Relaxed structures from a DFT study of an O vacancy near the interface of amorphous HfO2 on amorphous Al2O3

They can include metastable forms and reference structures, such as a clean host or a free molecule. Learned potentials proposed many of the starting structures, and made any amorphous part.

A periodic cell (Al52Hf40O157, charge +1, net moment 1 μB), relaxed in r2SCAN:
249
Lattice="11 0 0 0 11 0 0 0 23.3476" pbc="T T T"
Al 3.39 7.171 0.032
O 0.829 4.521 0.161
Hf 0.13 6.564 0.29
Hf 1.235 9.51 0.341
Hf 4.761 2.334 0.445
O 2.464 0.17 0.534
O 9.726 3.091 0.505
O 3.856 5.446 0.505
O 7.24 7.293 0.541
Hf 8.199 1.884 0.811
Hf 8.138 8.978 1.045
Hf 4.564 10.007 0.969
O 1.819 7.617 1.166
O 10.122 8.255 1.153
O 4.494 7.826 1.341
O 8.666 0.021 1.406
O 7.508 4.991 1.566
O 1.047 1.955 1.685
O 6.38 9.853 1.76
Hf 5.379 5.824 1.902
O 4.438 1.181 2.009
O 5.111 3.77 1.97
O 10.224 5.64 2.001
Hf 0.119 3.772 2.174
O 0.935 9.871 2.354
O 7.074 1.768 2.584
O 3.496 9.945 2.654
Hf 2.389 0.725 2.768
O 1.682 4.436 3.053
Hf 2.92 8.015 3.08
O 8.475 9.06 3.146
Hf 10.682 8.377 3.17
Hf 8.464 5.273 3.321
O 3.925 6.291 3.341
Hf 7.408 10.9 3.363
O 9.576 3.486 3.526
O 6.642 6.479 3.475
Hf 5.305 2.63 3.675
O 1.191 7.206 3.685
O 3.496 1.838 4.146
O 9.434 6.971 4.174
O 7.121 3.98 4.325
O 1.278 0.858 4.447
O 8.986 0.576 4.47
O 4.534 4.236 4.618
Hf 2.622 5.166 4.635
Hf 7.474 7.947 4.723
O 6.369 9.762 4.702
O 3.203 8.544 4.965
O 10.78 9.174 4.997
O 6.471 1.563 5.137
Hf 8.405 2.523 5.055
Hf 10.78 0.124 5.495
O 1.907 3.519 5.576
Hf 5.725 5.562 5.659
O 7.747 6.066 5.767
O 5.755 7.594 5.833
O 1.321 6.059 6.047
Hf 4.637 9.285 6.029
O 4.184 0.265 6.072
Hf 2.635 1.634 6.113
O 10.045 5.087 6.128
Hf 10.513 7.181 6.101
O 10.289 2.098 6.189
O 8.582 8.612 6.221
O 3.813 5.872 6.474
O 1.417 0.024 6.844
O 8.089 3.176 6.91
O 4.334 2.812 6.996
Hf 0.624 4.128 7.017
Hf 5.652 1.238 7.186
O 0.905 8.204 7.328
O 9.898 10.627 7.412
O 7.725 0.821 7.505
O 6.266 5.011 7.534
Hf 8.414 5.111 7.496
Hf 7.924 9.832 7.59
Hf 2.544 6.953 7.67
O 5.882 10.112 7.68
O 1.588 2.432 7.836
O 3.693 8.695 7.841
O 9.578 6.924 7.871
Hf 9.416 1.801 8.089
O 10.051 3.811 8.426
O 1.477 5.338 8.409
Hf 0.635 9.931 8.37
Hf 4.857 4.034 8.626
O 3.85 0.782 8.655
O 5.986 2.357 8.922
O 4.093 5.9 9.302
O 10.974 0.817 9.373
O 8.378 9.239 9.386
Hf 4.261 9.923 9.428
Hf 2.194 1.647 9.608
O 8.355 5.475 9.55
O 3.157 3.51 9.687
O 2.106 10.336 9.756
O 2.212 7.31 9.946
Hf 9.413 7.328 9.88
O 10.974 8.679 9.928
O 8.838 2.178 9.996
O 5.768 8.443 10.027
Hf 2.156 5.224 10.301
O 5.837 10.938 10.416
Hf 9.548 4.048 10.529
O 0.745 3.785 10.561
O 5.582 3.984 10.782
Hf 5.573 1.887 10.866
Hf 4.502 7.131 10.88
O 10.497 6.04 11.027
Hf 7.222 9.593 11.073
O 3.691 1.483 11.239
O 3.618 8.957 11.247
Hf 10.162 0.83 11.285
Hf 1.501 8.883 11.367
O 8.349 7.851 11.509
O 1.255 1.436 11.581
O 8.215 0.271 11.77
O 3.171 5.939 12.025
O 6.102 6.481 12.049
O 10.133 2.67 12.14
O 8.201 4.41 12.059
Al 6.468 4.736 12.063
O 10.936 10.106 12.107
Al 0.841 3.157 12.219
Al 2.705 1.189 12.716
O 6.432 2.077 12.693
Al 10.709 6.254 12.787
O 1.079 7.434 12.851
Al 7.452 7.313 12.983
O 6.813 9.085 13.011
O 0.603 4.75 13.107
O 2.095 10.42 13.191
Al 8.083 1.313 13.331
O 2.223 2.902 13.348
O 4.206 0.627 13.64
O 9.028 6.296 13.587
Al 2.687 6.594 13.647
O 9.755 0.681 13.735
O 6.52 4.559 13.868
Al 0.292 10.629 13.87
Al 8.316 4.513 13.968
O 3.511 8.175 14
Al 5.579 1.538 14.175
Al 3.544 9.995 14.24
O 8.591 2.785 14.314
O 6.969 0.479 14.534
O 4.291 5.841 14.51
Al 1.475 4.055 14.655
Al 6.804 9.717 14.669
O 0.852 1.176 14.832
O 6.728 7.292 14.75
Al 10.194 2.081 14.896
Al 4.859 7.511 15.027
Al 5.304 4.572 15.124
O 1.842 5.812 15.101
O 10.814 9.607 15.228
O 10.796 3.773 15.343
O 5.152 9.497 15.3
O 5.157 2.751 15.42
O 8.194 9.228 15.654
O 8.365 5.128 15.846
O 3.043 10.774 15.767
Al 8.16 7.348 15.905
Al 2.155 1.298 16.01
O 2.344 3.165 15.98
O 9.908 7.03 16.244
O 9.727 1.258 16.39
Al 9.274 10.486 16.407
Al 10.119 5.038 16.452
Al 10.971 8.43 16.519
O 4.286 7.394 16.687
Al 2.062 6.178 16.83
O 5.78 4.916 16.855
Al 4.31 10.211 16.983
Al 5.425 2.293 17.18
O 1.514 7.837 17.209
Al 7.504 4.547 17.3
O 5.269 0.626 17.448
O 7.099 2.791 17.442
O 0.514 5.394 17.468
O 7.319 7.302 17.48
O 8.028 0.159 17.631
Al 8.627 1.887 17.614
O 2.496 1.501 17.719
O 10.295 9.687 17.651
Al 2.536 3.319 17.758
Al 5.579 7.631 17.815
O 9.352 3.76 17.852
O 3.073 5.154 17.859
O 5.494 9.325 18.081
O 2.921 10.015 18.174
O 4.347 3.171 18.38
Al 4.8 4.998 18.387
Al 6.8 10.384 18.606
Al 2.104 8.61 18.7
O 7.729 5.299 18.927
O 1.238 3.48 19.011
O 5.231 6.558 19.14
Al 2.742 0.46 19.22
Al 0.382 5.009 19.198
Al 8.073 7.17 19.18
Al 10.711 10.38 19.221
O 0.905 0.615 19.543
O 9.763 6.932 19.542
O 7.734 9.045 19.45
Al 8.813 4.092 19.58
O 0.684 9.002 19.697
O 1.201 6.302 20.017
O 3.087 7.947 19.97
O 6.678 0.455 20.09
Al 1.115 2.229 20.247
O 5.427 4.424 20.186
O 2.845 1.943 20.284
Al 4.033 3.212 20.365
O 9.519 10.943 20.377
Al 8.233 1.248 20.482
O 10.292 4.269 20.505
Al 0.038 7.584 20.506
O 3.818 10.631 20.515
O 7.876 3.018 20.602
Al 2.799 6.349 20.818
O 7.259 7.108 20.843
Al 5.798 6.113 20.896
O 3.048 4.542 21.098
Al 4.039 8.906 21.144
Al 7.296 8.83 21.151
Al 5.29 0.333 21.265
O 5.133 2.265 21.392
Al 6.463 3.492 21.555
O 5.707 9.423 21.571
O 4.408 6.97 21.706
O 0.542 2.452 21.909
O 6.601 5.121 22.241
O 0.155 8.098 22.205
Al 9.579 10.748 22.152
O 8.475 1.108 22.27
Al 10.455 3.9 22.385
O 2.024 6.35 22.446
O 8.466 9.383 22.381
O 9.534 5.548 22.699
O 3.184 8.975 22.786
O 0.137 0.003 22.882
Al 2.579 4.576 22.897
O 5.197 0.443 23.041
O 2.89 2.81 23.216
O 6.684 2.794 23.239
Al 1.407 1.564 23.302
Al 7.861 5.738 23.323

A periodic cell (Al52Hf40O157), relaxed in r2SCAN:
249
Lattice="11 0 0 0 11 0 0 0 23.3476" pbc="T T T"
Al 3.327 7.162 0.013
O 0.777 4.514 0.152
Hf 0.073 6.553 0.244
Hf 1.194 9.501 0.334
Hf 4.719 2.313 0.445
O 2.429 0.165 0.532
O 9.691 3.078 0.509
O 3.782 5.452 0.52
O 7.162 7.271 0.603
Hf 8.182 1.847 0.786
Hf 4.531 9.991 0.957
O 10.085 8.245 1.142
Hf 8.096 8.957 1.064
O 1.764 7.604 1.162
O 4.444 7.826 1.319
O 8.621 10.993 1.446
O 7.491 4.982 1.58
O 1.01 1.943 1.684
O 6.338 9.834 1.776
Hf 5.368 5.825 1.856
O 4.412 1.167 2.011
O 5.081 3.769 1.963
O 10.201 5.648 2.009
Hf 0.087 3.773 2.154
O 0.905 9.854 2.354
O 7.064 1.762 2.598
O 3.464 9.937 2.644
Hf 2.363 0.72 2.758
O 1.656 4.416 3.049
Hf 2.904 8.003 3.061
Hf 10.673 8.333 3.148
O 8.455 9.037 3.153
Hf 8.441 5.264 3.327
O 3.914 6.286 3.322
Hf 7.393 10.894 3.355
O 9.555 3.483 3.53
O 6.608 6.465 3.485
Hf 5.291 2.631 3.664
O 1.19 7.178 3.695
O 3.481 1.832 4.14
O 9.423 6.961 4.181
O 7.096 3.97 4.333
O 1.262 0.854 4.442
O 8.968 0.56 4.478
O 4.511 4.231 4.612
Hf 2.604 5.169 4.61
Hf 7.461 7.937 4.724
O 6.353 9.752 4.703
O 3.207 8.536 4.949
Hf 8.391 2.511 5.049
O 10.774 9.155 4.975
O 6.451 1.562 5.146
Hf 10.767 0.106 5.483
O 1.901 3.521 5.571
Hf 5.713 5.556 5.642
O 7.742 6.054 5.756
O 5.753 7.588 5.851
O 1.318 6.059 6.048
Hf 4.634 9.283 6.015
O 4.173 0.263 6.074
Hf 2.624 1.632 6.099
O 10.046 5.088 6.129
Hf 10.515 7.183 6.091
O 10.282 2.085 6.18
O 8.574 8.612 6.216
O 3.807 5.872 6.466
O 1.412 0.021 6.832
O 8.093 3.176 6.906
O 4.331 2.815 6.997
Hf 0.628 4.132 7.014
Hf 5.646 1.239 7.181
O 0.905 8.208 7.322
O 9.899 10.621 7.408
O 7.724 0.821 7.497
O 6.266 5.009 7.522
Hf 8.413 5.111 7.488
Hf 7.92 9.832 7.586
Hf 2.545 6.955 7.662
O 5.878 10.114 7.677
O 1.591 2.43 7.834
O 3.692 8.698 7.835
O 9.578 6.93 7.862
Hf 9.417 1.8 8.081
O 10.059 3.807 8.42
O 1.484 5.337 8.405
Hf 0.642 9.937 8.365
Hf 4.865 4.033 8.621
O 3.858 0.784 8.654
O 5.991 2.359 8.919
O 4.106 5.906 9.294
O 10.98 0.82 9.367
O 8.387 9.246 9.379
Hf 4.275 9.926 9.417
O 8.365 5.479 9.542
Hf 2.211 1.659 9.607
O 3.165 3.522 9.683
O 2.117 10.343 9.749
O 2.212 7.315 9.93
Hf 9.422 7.331 9.871
O 10.979 8.692 9.928
O 8.834 2.182 9.986
O 5.787 8.451 10.016
Hf 2.162 5.237 10.298
O 5.854 10.945 10.412
Hf 9.564 4.046 10.522
O 0.759 3.793 10.566
O 5.609 3.99 10.784
Hf 5.608 1.896 10.873
Hf 4.531 7.131 10.866
O 10.519 6.049 11.011
Hf 7.241 9.605 11.073
O 3.72 1.505 11.235
O 3.631 8.954 11.232
Hf 10.186 0.83 11.281
Hf 1.514 8.891 11.358
O 8.364 7.863 11.498
O 1.281 1.447 11.576
O 8.247 0.269 11.779
O 3.198 5.945 12.006
O 6.129 6.486 12.032
O 10.144 2.669 12.116
O 8.239 4.428 12.055
Al 6.504 4.741 12.063
O 10.97 10.124 12.117
Al 0.85 3.164 12.231
Al 2.74 1.21 12.716
O 6.475 2.086 12.696
Al 10.732 6.267 12.774
O 1.106 7.443 12.827
Al 7.474 7.321 12.979
O 6.822 9.088 13.002
O 0.613 4.76 13.109
O 2.121 10.461 13.214
Al 8.127 1.329 13.344
O 2.231 2.904 13.357
O 4.253 0.638 13.627
O 9.056 6.328 13.569
Al 2.731 6.605 13.623
O 9.791 0.707 13.759
O 6.567 4.575 13.862
Al 0.324 10.671 13.89
Al 8.361 4.533 13.983
O 3.535 8.193 13.987
Al 5.623 1.544 14.183
O 8.629 2.805 14.316
Al 3.575 10.018 14.251
O 7.006 0.472 14.528
O 4.36 5.854 14.475
Al 1.507 4.083 14.677
O 6.745 7.296 14.742
Al 6.828 9.71 14.669
O 0.855 1.2 14.9
Al 10.2 2.104 14.982
Al 4.885 7.521 15.009
Al 5.361 4.589 15.128
O 1.935 5.836 15.067
O 10.836 9.623 15.218
O 5.17 9.491 15.299
O 5.221 2.771 15.413
O 10.83 3.803 15.364
O 8.226 9.189 15.62
O 8.424 5.184 15.811
O 3.084 10.824 15.768
Al 8.199 7.315 15.89
Al 2.19 1.347 16.035
O 2.408 3.198 15.98
O 9.966 7.065 16.222
O 9.682 1.253 16.447
Al 10.242 5.171 16.444
Al 9.293 10.454 16.386
Al 0.037 8.449 16.507
O 4.269 7.329 16.668
Al 2.285 6.261 16.803
O 5.837 4.899 16.864
Al 4.328 10.291 17
Al 5.536 2.354 17.18
O 1.607 7.913 17.156
Al 7.601 4.638 17.306
O 5.321 0.682 17.416
O 7.26 2.842 17.376
O 0.731 5.493 17.354
O 7.334 7.205 17.469
O 7.994 0.008 17.602
O 10.329 9.688 17.638
O 2.513 1.548 17.74
Al 8.583 1.693 17.779
Al 2.561 3.383 17.769
Al 5.585 7.611 17.796
O 3.195 5.167 17.894
O 9.626 4.317 17.961
O 5.482 9.315 18.029
O 2.937 10.067 18.19
O 4.426 3.158 18.408
Al 4.905 4.975 18.446
Al 2.109 8.651 18.684
Al 6.803 10.305 18.653
O 1.208 3.528 18.957
Al 0.194 5.011 19.022
O 7.628 5.171 19.025
Al 2.705 0.504 19.242
O 5.303 6.58 19.163
Al 8.002 7.037 19.237
Al 10.708 10.379 19.223
O 0.87 0.642 19.542
O 9.715 6.911 19.504
O 7.632 8.921 19.479
Al 8.805 3.901 19.569
O 0.682 8.99 19.682
O 3.058 7.917 19.941
O 1.111 6.242 19.97
O 6.684 0.43 20.098
Al 1.04 2.3 20.215
O 2.784 1.979 20.293
O 5.376 4.443 20.258
Al 8.267 1.301 20.441
Al 3.999 3.213 20.382
O 9.475 10.838 20.368
O 10.273 4.191 20.531
Al 0.002 7.555 20.456
O 3.793 10.639 20.528
O 7.849 3.053 20.793
Al 2.698 6.309 20.773
Al 5.742 6.111 20.965
O 7.264 7.026 20.964
O 3 4.531 21.114
Al 3.989 8.889 21.138
Al 7.253 8.766 21.189
Al 5.285 0.322 21.263
O 5.091 2.259 21.418
Al 6.407 3.504 21.626
O 5.663 9.388 21.576
O 4.338 6.973 21.709
O 0.516 2.422 21.919
Al 9.543 10.686 22.122
O 0.088 8.081 22.166
O 8.473 1.064 22.266
Al 10.401 3.869 22.354
O 6.439 5.119 22.378
O 1.96 6.347 22.424
O 8.408 9.346 22.411
O 9.469 5.537 22.708
O 3.122 8.97 22.774
Al 2.528 4.569 22.896
O 0.084 10.967 22.886
O 5.181 0.422 23.041
O 2.851 2.809 23.235
Al 1.375 1.56 23.293
O 6.644 2.762 23.286
Al 7.804 5.737 23.327

A periodic cell (Al52Hf40O157, charge +1, net moment 1 μB), relaxed in r2SCAN:
249
Lattice="11 0 0 0 11 0 0 0 23.3476" pbc="T T T"
Al 3.32 7.138 0.032
O 0.78 4.512 0.159
Hf 0.079 6.562 0.236
Hf 1.179 9.494 0.349
O 2.43 0.153 0.545
Hf 4.72 2.39 0.463
O 9.691 3.083 0.509
O 3.811 5.425 0.5
O 7.145 7.241 0.595
Hf 8.168 1.855 0.752
Hf 4.528 9.969 0.929
Hf 8.077 8.943 1.035
O 10.09 8.263 1.117
O 1.751 7.577 1.184
O 4.438 7.812 1.318
O 8.609 10.992 1.408
O 7.499 4.963 1.556
O 1.014 1.947 1.686
O 6.332 9.823 1.758
Hf 5.371 5.863 1.883
O 4.393 1.256 2.036
O 5.111 3.809 1.977
O 10.22 5.674 2.009
Hf 0.101 3.775 2.155
O 0.942 9.802 2.382
O 7.056 1.759 2.577
O 3.504 9.953 2.639
Hf 2.386 0.733 2.751
O 1.675 4.422 3.033
Hf 2.883 8.035 3.074
Hf 10.668 8.285 3.134
O 8.454 9.025 3.13
Hf 8.441 5.26 3.299
O 3.909 6.32 3.334
Hf 7.397 10.886 3.323
O 9.564 3.492 3.522
O 6.628 6.466 3.476
Hf 5.289 2.639 3.661
O 1.194 7.154 3.732
O 3.478 1.848 4.155
O 9.41 6.948 4.186
O 7.107 3.979 4.323
O 1.259 0.86 4.422
O 8.966 0.564 4.456
O 4.509 4.249 4.609
Hf 2.598 5.186 4.6
Hf 7.46 7.94 4.72
O 6.361 9.759 4.695
Hf 8.39 2.516 5.028
O 3.185 8.568 4.957
O 10.764 9.14 4.955
O 6.449 1.583 5.148
Hf 10.763 0.094 5.446
O 1.889 3.53 5.549
Hf 5.708 5.553 5.664
O 7.726 6.065 5.787
O 5.727 7.583 5.813
Hf 4.634 9.289 6.01
O 4.18 0.27 6.073
Hf 2.62 1.639 6.069
O 10.044 5.093 6.126
O 1.324 6.05 6.072
Hf 10.517 7.178 6.086
O 10.288 2.08 6.165
O 8.57 8.605 6.218
O 3.81 5.848 6.507
O 1.427 0.019 6.797
O 8.098 3.178 6.891
O 4.326 2.822 7.004
Hf 0.633 4.133 7.004
Hf 5.647 1.247 7.174
O 0.908 8.198 7.319
O 9.907 10.616 7.381
O 7.724 0.823 7.51
Hf 8.413 5.113 7.485
O 6.263 5.012 7.554
Hf 7.933 9.833 7.585
Hf 2.542 6.934 7.685
O 5.887 10.099 7.675
O 1.622 2.441 7.812
O 3.702 8.678 7.843
O 9.582 6.927 7.869
Hf 9.422 1.809 8.041
Hf 0.678 9.94 8.319
O 10.052 3.807 8.408
O 1.481 5.31 8.426
O 3.906 0.761 8.647
Hf 4.833 4.048 8.618
O 5.997 2.39 8.906
O 0.036 0.835 9.277
O 4.074 5.926 9.314
O 8.406 9.253 9.383
Hf 4.324 9.894 9.407
Hf 2.268 1.644 9.559
O 8.388 5.467 9.562
O 3.129 3.54 9.721
O 2.149 10.313 9.729
O 2.108 7.297 9.936
Hf 9.452 7.349 9.867
O 10.963 8.755 9.931
O 8.901 2.162 10.005
O 5.827 8.43 10.046
Hf 2.092 5.239 10.337
O 5.917 10.942 10.403
Hf 9.549 4.055 10.508
O 0.667 3.771 10.608
Hf 5.66 1.898 10.849
O 5.618 4.003 10.791
Hf 4.59 7.082 10.895
O 10.553 6.056 11.002
Hf 7.281 9.603 11.086
Hf 10.25 0.78 11.156
O 3.78 1.501 11.2
O 3.648 8.894 11.2
Hf 1.541 8.851 11.309
O 1.343 1.426 11.489
O 8.403 7.859 11.511
O 8.349 0.235 11.832
O 3.2 5.954 12.017
O 8.278 4.357 12.08
Al 6.538 4.704 12.08
O 6.186 6.458 12.06
O 10.986 10.161 12.136
Al 0.834 3.085 12.239
O 10.19 2.407 12.308
Al 2.789 1.199 12.658
O 6.525 2.089 12.673
Al 10.743 6.247 12.773
O 1.115 7.429 12.828
Al 7.517 7.316 12.996
O 6.856 9.09 13.013
O 0.594 4.71 13.096
O 2.17 10.471 13.191
Al 8.171 1.271 13.367
O 2.224 2.855 13.352
O 4.286 0.648 13.591
O 9.073 6.289 13.562
Al 2.737 6.625 13.639
Al 0.412 10.62 13.848
O 6.575 4.554 13.882
Al 8.371 4.506 14.011
O 3.558 8.209 13.988
O 9.638 0.41 14.174
Al 5.636 1.583 14.15
Al 3.619 10.034 14.236
O 8.648 2.761 14.324
O 6.971 0.497 14.537
O 4.359 5.872 14.49
Al 1.488 4.069 14.652
Al 6.836 9.742 14.666
O 6.785 7.346 14.77
O 0.828 1.165 14.88
Al 10.196 2.098 14.996
Al 4.896 7.54 15.032
Al 5.351 4.595 15.137
O 1.899 5.821 15.072
O 0.009 9.491 15.142
O 5.19 9.513 15.305
O 5.213 2.766 15.427
O 10.817 3.792 15.371
O 8.242 9.322 15.672
O 8.4 5.148 15.827
O 3.142 10.863 15.751
Al 9.603 10.536 15.893
Al 2.197 1.345 15.998
O 2.37 3.187 15.967
Al 8.178 7.449 15.955
O 9.91 7.071 16.251
O 9.677 1.283 16.497
Al 10.154 5.113 16.454
Al 0.01 8.426 16.548
O 4.285 7.393 16.678
Al 2.152 6.211 16.814
O 5.793 4.955 16.865
Al 4.369 10.283 16.992
Al 5.554 2.341 17.192
O 1.574 7.871 17.177
Al 7.532 4.687 17.324
O 7.221 2.91 17.405
O 0.586 5.468 17.417
O 5.474 0.64 17.471
O 7.314 7.271 17.494
O 10.268 9.803 17.472
O 2.528 1.516 17.706
Al 8.776 2.073 17.747
Al 2.556 3.337 17.759
Al 5.568 7.65 17.825
O 9.46 4.007 17.891
O 3.111 5.152 17.866
O 5.516 9.352 18.053
O 2.968 10.053 18.163
O 4.39 3.153 18.356
Al 4.824 4.99 18.416
O 8.12 0.629 18.492
Al 2.11 8.656 18.672
Al 6.739 10.502 18.672
O 1.196 3.501 18.958
O 7.67 5.298 19.024
Al 0.291 5.013 19.129
O 5.225 6.581 19.146
Al 10.613 10.412 19.112
Al 2.674 0.475 19.225
Al 8.013 7.191 19.246
O 7.642 9.062 19.444
O 0.845 0.624 19.463
O 9.713 6.962 19.514
Al 8.777 4.056 19.634
O 0.618 9.015 19.555
O 1.131 6.292 19.99
O 3.02 7.947 19.969
Al 1.003 2.242 20.195
O 5.34 4.436 20.198
O 6.557 0.305 20.317
O 2.76 1.962 20.257
Al 8.189 1.113 20.351
Al 3.956 3.218 20.381
Al 0.007 7.621 20.446
O 9.544 10.832 20.429
O 7.76 2.915 20.51
O 10.261 4.284 20.542
O 3.709 10.62 20.568
Al 2.719 6.329 20.801
Al 5.757 6.123 20.909
O 7.187 7.173 20.9
O 2.962 4.532 21.1
Al 3.946 8.881 21.179
Al 7.174 8.92 21.157
Al 5.15 0.338 21.357
O 5.033 2.275 21.422
Al 6.419 3.45 21.525
O 4.327 6.941 21.699
O 5.568 9.376 21.738
O 0.507 2.432 21.898
O 8.471 1.113 22.228
O 6.589 5.093 22.201
O 0.126 8.122 22.157
Al 9.547 10.728 22.169
Al 10.423 3.874 22.378
O 1.955 6.338 22.439
O 8.373 9.393 22.404
O 9.484 5.543 22.706
O 3.08 8.94 22.8
O 0.09 0.006 22.938
Al 2.524 4.56 22.894
O 5.144 0.482 23.107
O 2.837 2.801 23.226
O 6.651 2.79 23.222
Al 1.36 1.545 23.295
Al 7.814 5.717 23.313

A periodic cell (Al52Hf40O157, charge +2), relaxed in r2SCAN:
249
Lattice="11 0 0 0 11 0 0 0 23.3476" pbc="T T T"
Al 1.659 1.912 0.037
O 0.74 4.57 0.038
Al 3.359 7.281 0.008
Hf 0.186 6.662 0.333
Hf 4.863 2.308 0.417
O 2.466 0.413 0.483
Hf 1.367 9.748 0.492
O 3.662 5.582 0.605
O 9.793 3.03 0.656
Hf 8.262 1.84 0.795
Hf 8.239 9.055 1.01
Hf 4.674 9.994 0.976
O 1.804 7.775 1.118
O 10.159 8.318 1.186
O 4.549 7.837 1.327
O 8.741 0.013 1.399
O 7.37 5.324 1.425
O 1.2 2.154 1.759
O 10.068 5.623 1.778
O 6.45 9.826 1.809
O 5.114 3.762 1.913
Hf 5.258 5.805 1.915
O 4.509 1.15 2.006
Hf 0.09 3.868 2.195
O 3.327 9.948 2.446
O 0.793 10.155 2.4
O 7.101 1.78 2.524
Hf 2.43 0.829 2.808
O 1.614 4.662 3.055
Hf 2.907 8.034 3.092
Hf 8.405 5.367 3.189
Hf 10.637 8.597 3.206
O 8.493 9.124 3.179
O 3.898 6.33 3.394
Hf 7.43 10.948 3.417
O 9.593 3.625 3.544
O 6.602 6.532 3.467
O 1.125 7.383 3.623
Hf 5.367 2.656 3.654
O 9.428 6.994 4.098
O 3.561 1.885 4.154
O 7.136 4.013 4.22
O 9.045 0.665 4.44
O 1.346 0.926 4.499
O 4.577 4.261 4.596
Hf 2.648 5.144 4.676
Hf 7.471 7.969 4.718
O 6.399 9.805 4.742
O 3.228 8.708 4.892
Hf 8.447 2.61 5.036
O 6.536 1.578 5.072
O 10.761 9.249 5.072
Hf 10.816 0.202 5.518
O 1.919 3.505 5.566
Hf 5.726 5.602 5.669
O 7.743 6.092 5.766
O 5.753 7.629 5.833
O 1.317 6.073 6.007
O 4.235 0.301 6.063
O 10.039 5.102 6.137
Hf 10.496 7.187 6.084
Hf 4.652 9.315 6.057
Hf 2.68 1.65 6.158
O 10.319 2.164 6.203
O 8.59 8.604 6.222
O 3.806 5.93 6.441
O 1.446 0.04 6.862
O 8.072 3.199 6.892
O 4.385 2.84 7.003
Hf 0.61 4.112 7.001
Hf 5.688 1.253 7.194
O 0.901 8.202 7.31
O 9.906 10.658 7.407
O 7.738 0.825 7.473
O 6.263 5.039 7.538
Hf 8.411 5.132 7.501
Hf 7.94 9.835 7.586
Hf 2.52 6.959 7.674
O 5.895 10.127 7.695
O 1.612 2.446 7.84
O 3.683 8.705 7.83
O 9.584 6.93 7.869
Hf 9.414 1.803 8.1
O 10.054 3.81 8.426
O 1.492 5.312 8.384
Hf 0.641 9.937 8.364
O 3.848 0.785 8.643
Hf 4.905 4.023 8.665
O 6.009 2.327 8.947
O 4.122 5.886 9.309
O 10.986 0.822 9.363
O 8.383 9.236 9.383
Hf 4.258 9.924 9.429
Hf 2.199 1.653 9.62
O 8.354 5.476 9.552
O 3.192 3.502 9.681
O 2.11 10.328 9.752
O 2.208 7.288 9.909
Hf 9.414 7.312 9.885
O 10.979 8.664 9.903
O 8.817 2.161 9.979
O 5.767 8.441 10.011
Hf 2.177 5.203 10.283
O 5.833 10.924 10.423
Hf 9.575 4.026 10.523
O 0.79 3.755 10.575
O 5.626 3.954 10.809
Hf 5.603 1.862 10.898
Hf 4.522 7.123 10.875
O 10.514 6.02 11.02
Hf 7.222 9.575 11.069
O 3.605 8.936 11.242
Hf 10.186 0.788 11.292
O 3.709 1.495 11.258
Hf 1.49 8.834 11.34
O 8.37 7.856 11.525
O 1.27 1.399 11.577
O 8.229 0.233 11.781
O 8.251 4.406 12.049
Al 6.529 4.76 12.041
O 3.193 5.914 12.002
O 6.134 6.492 12.023
O 10.126 2.653 12.08
O 10.97 10.059 12.104
Al 0.832 3.117 12.245
Al 2.722 1.143 12.722
O 6.469 1.949 12.739
Al 10.73 6.218 12.786
O 1.105 7.395 12.832
Al 7.477 7.304 12.997
O 6.793 9.085 13.013
O 0.603 4.706 13.131
Al 8.133 1.303 13.315
O 2.075 10.462 13.291
O 2.145 2.774 13.432
O 4.258 0.522 13.612
O 9.844 0.712 13.639
O 9.054 6.283 13.604
Al 2.72 6.559 13.626
O 6.581 4.57 13.827
Al 0.299 10.605 13.899
Al 8.361 4.494 13.985
O 3.511 8.164 14.012
Al 5.561 1.483 14.2
O 8.582 2.754 14.309
Al 3.539 9.967 14.288
O 4.356 5.84 14.481
O 7.015 0.466 14.742
Al 1.469 4.004 14.713
O 6.711 7.251 14.745
Al 6.812 9.593 14.695
Al 10.125 2.003 15.024
Al 4.859 7.492 15.031
O 0.717 1.052 15.131
Al 5.386 4.589 15.089
O 1.939 5.765 15.066
O 10.806 9.478 15.17
O 5.13 2.803 15.28
O 10.778 3.701 15.368
O 5.177 9.425 15.375
O 8.252 9.054 15.542
O 3.094 10.78 15.808
O 8.375 5.104 15.861
Al 8.145 7.191 15.926
O 2.37 3.094 16.009
Al 2.148 1.258 16.107
O 9.232 0.992 16.185
O 9.922 6.983 16.3
Al 9.355 10.231 16.344
Al 10.213 5.094 16.443
Al 0.068 8.32 16.461
Al 7.46 0.983 16.63
O 4.245 7.287 16.689
Al 2.301 6.186 16.803
O 5.835 4.627 16.883
O 5.517 0.787 16.966
Al 4.364 10.352 17.04
Al 5.437 2.569 17.079
O 1.597 7.825 17.186
O 7.236 2.598 17.302
O 0.745 5.381 17.292
Al 7.82 4.289 17.424
O 7.237 7.302 17.502
O 10.43 9.618 17.603
O 7.922 10.607 17.609
O 2.639 1.45 17.782
Al 2.613 3.305 17.765
Al 5.487 7.678 17.835
O 3.22 5.101 17.88
O 9.615 4.252 17.963
O 5.468 9.394 18.192
O 2.893 10.021 18.243
O 4.389 3.081 18.445
Al 4.938 4.942 18.439
Al 1.979 8.63 18.716
O 1.26 3.376 18.886
Al 0.197 4.769 18.891
Al 6.979 10.008 18.921
O 7.496 5.101 18.977
O 5.234 6.585 19.168
Al 7.818 6.91 19.22
Al 10.671 10.334 19.197
Al 2.662 0.478 19.324
O 0.834 0.586 19.568
O 9.491 6.354 19.637
O 0.435 8.804 19.731
O 7.78 8.693 19.761
O 1.022 6.099 19.876
O 2.936 7.937 19.984
O 6.686 0.38 20.089
O 9.379 0.063 20.153
O 5.315 4.397 20.205
Al 8.813 4.582 20.187
Al 0.933 2.303 20.275
O 2.698 1.961 20.404
Al 3.93 3.184 20.409
Al 10.79 7.262 20.389
Al 8.126 1.31 20.531
O 7.789 3.022 20.468
O 10.446 3.788 20.489
O 3.802 10.628 20.544
Al 2.57 6.329 20.724
Al 5.542 6.03 20.965
O 7.17 6.727 20.967
O 2.976 4.596 21.11
Al 3.993 8.879 21.134
Al 5.306 0.245 21.261
O 5.09 2.215 21.395
Al 6.402 3.465 21.519
O 5.704 9.312 21.514
Al 7.269 8.431 21.557
O 4.291 7.032 21.716
Al 9.595 10.73 21.936
O 0.549 2.268 22.069
O 8.903 4.845 22.131
O 10.418 7.342 22.07
O 8.694 1.215 22.219
Al 10.375 3.695 22.387
O 6.096 5.015 22.412
O 1.946 6.509 22.398
O 8.397 9.562 22.37
O 0.145 10.388 22.527
O 3.234 9.088 22.823
Al 2.535 4.714 22.879
O 5.316 0.392 23.032
Al 7.613 5.75 23.021
O 6.764 2.731 23.179
O 3.038 3.018 23.238
O 7.374 7.522 23.311
